Relaxed surfaces of PrRe4Si2 (Cmmm)

Miller indices refer to the conventional cell with roughly a = 4.2 Å, b = 13.8 Å, c = 4.1 Å. A slab's termination, or an adsorbate's site, needn't be the most stable one. Unless it was free, the lattice is the bulk crystal's, which may come from another functional.

A (010) slab (4 Pr, 16 Re and 8 Si atoms), relaxed in PBEsol:
28
Lattice="5.7943 0 0 0.0471 5.7941 0 0 0 29.5959" pbc="T T F"
Pr 0 0 8.105
Si 2.897 0 9.062
Si 0.024 2.897 9.062
Re 4.326 1.48 10.401
Re 1.516 4.314 10.401
Re 1.479 1.467 10.543
Re 4.362 4.327 10.543
Re 0 0 12
Re 2.897 0 12.145
Re 0.024 2.897 12.145
Re 2.921 2.897 12.089
Si 4.37 1.436 13.551
Si 1.471 4.358 13.551
Pr 1.46 1.448 14.798
Pr 4.381 4.346 14.798
Si 4.37 1.436 16.045
Si 1.471 4.358 16.045
Re 2.897 0 17.451
Re 0.024 2.897 17.451
Re 2.921 2.897 17.507
Re 0 0 17.596
Re 1.479 1.467 19.052
Re 4.362 4.327 19.052
Re 4.326 1.48 19.195
Re 1.516 4.314 19.195
Si 2.897 0 20.534
Si 0.024 2.897 20.534
Pr 0 0 21.49

A (010) slab (2 Pr, 8 Re and 4 Si atoms), relaxed in PBEsol with the first 5 atoms held:
14
Lattice="4.0805 0 0 0 4.1138 0 0 0 28.3461" pbc="T T F"
Re 0 0 12.05
Re 2.04 2.057 12.137
Si 2.04 0 13.548
Pr 0 2.057 14.798
Si 2.04 0 16.048
Pr 0 0 8.07
Si 2.04 2.057 8.988
Re 2.04 0 10.445
Re 0 2.057 10.53
Re 2.04 2.057 17.479
Re 0 0 17.562
Re 0 2.057 19.063
Re 2.04 0 19.152
Si 2.04 2.057 20.436
